Relaxed structures: SrTiO3/YInO3 on YInO3(001)

Each layer is strained to the substrate's lattice, and an alloy is one ordered cell. In a superlattice, the layers' middles were held while the interfaces relaxed.

Bulk SrTiO3, strained in its (001) plane, started from a⁻a⁻c⁻ tilts (SrTiO3), relaxed in r2SCAN:
{"group": "Imma", "cell": {"a": 5.676, "b": 7.683, "c": 5.676}, "sites": [["O", "4e", 0, 0.25, 0.9733], ["O", "8g", 0.25, 0.0132, 0.25], ["Sr", "4e", 0, 0.25, 0.501], ["Ti", "4a", 0, 0, 0]]}

A superlattice of the two layers (13 In, 72 O, 11 Sr, 11 Ti and 13 Y atoms), relaxed in r2SCAN:
120
Lattice="5.676 0 0 0 5.676 0 0 0 47.3762" pbc="T T T"
O 3.968 0.967 0.168
O 4.741 3.938 0.157
O 0.257 0.051 1.879
Sr 5.673 2.709 2.005
O 2.588 2.878 1.966
Sr 2.75 5.584 2.026
O 4.272 1.359 3.721
O 4.315 4.247 3.709
Ti 5.557 5.623 3.821
Ti 2.701 2.794 3.853
O 1.451 1.419 3.997
O 1.442 4.234 4.002
O 3.034 2.843 5.772
Sr 5.629 2.818 5.791
Sr 2.811 5.657 5.801
O 5.52 5.674 5.763
O 1.419 1.419 7.582
O 1.419 4.257 7.582
Ti 0 0 7.683
Ti 2.838 2.838 7.683
O 4.257 1.419 7.784
O 4.257 4.257 7.784
O 0.151 0 9.604
Sr 2.832 0 9.604
Sr 0.006 2.838 9.604
O 2.687 2.838 9.604
O 4.257 1.419 11.424
O 4.257 4.257 11.424
Ti 0 0 11.525
Ti 2.838 2.838 11.525
O 1.419 1.419 11.626
O 1.419 4.257 11.626
Sr 2.844 0 13.445
O 5.525 0 13.445
O 2.989 2.838 13.445
Sr 5.67 2.838 13.445
O 1.429 1.354 15.25
O 1.405 4.189 15.225
Ti 0.004 0.121 15.382
Ti 2.821 2.969 15.375
O 4.309 1.409 15.504
O 4.201 4.247 15.485
Sr 2.785 0.085 17.234
Sr 0.024 2.903 17.211
O 2.585 2.831 17.302
O 0.246 5.603 17.288
O 4.169 1.285 18.915
O 4.409 4.115 18.956
Ti 5.579 0.178 19.229
Ti 2.939 3.053 19.223
O 1.285 1.46 19.45
O 1.702 4.435 19.541
O 3.322 2.595 21.009
Y 2.741 0.374 21.062
Sr 0.069 3.093 21.109
O 5.062 5.601 21.059
O 1.306 1.616 22.518
O 1.972 4.691 22.64
In 2.862 2.849 23.171
In 0.132 5.667 23.167
O 4.09 1.17 23.718
O 4.69 3.927 23.652
Y 2.998 5.384 25.07
O 0.867 0.417 25.195
Y 5.576 2.517 25.172
O 2.046 3.263 25.156
O 3.938 1.123 26.548
O 4.556 3.983 26.518
In 0.004 0.013 27.18
In 2.837 2.864 27.174
O 1.081 1.768 27.775
O 1.715 4.572 27.826
Y 2.729 0.336 29.201
O 3.648 2.454 29.192
Y 0.117 3.179 29.213
O 4.858 5.29 29.198
O 1.08 1.756 30.633
O 1.758 4.594 30.633
In 0 0 31.224
In 2.838 2.838 31.224
O 3.918 1.082 31.815
O 4.596 3.92 31.815
O 0.806 0.392 33.243
Y 5.575 2.509 33.243
O 2.032 3.23 33.243
Y 2.939 5.347 33.243
O 3.918 1.082 34.671
O 4.596 3.92 34.671
In 0 0 35.262
In 2.838 2.838 35.262
O 1.08 1.756 35.853
O 1.758 4.594 35.853
Y 2.737 0.329 37.281
O 3.644 2.446 37.281
Y 0.101 3.167 37.281
O 4.87 5.284 37.281
O 1.081 1.76 38.708
O 1.752 4.593 38.702
In 0.011 0.006 39.305
In 2.83 2.845 39.301
O 3.928 1.096 39.878
O 4.58 3.941 39.897
O 0.839 0.416 41.326
Y 5.548 2.521 41.319
O 2.016 3.251 41.324
Y 2.979 5.36 41.32
O 3.98 1.134 42.698
O 4.581 3.968 42.736
In 0.036 0.015 43.341
In 2.822 2.842 43.319
O 1.126 1.732 44.023
O 1.754 4.578 44.001
O 3.618 2.487 45.295
Y 2.711 0.337 45.441
Y 0.104 3.179 45.44
O 4.963 5.373 45.383
O 1.076 1.579 46.881
O 1.622 4.567 46.86
In 2.894 2.885 47.266
Ti 5.527 5.675 47.306
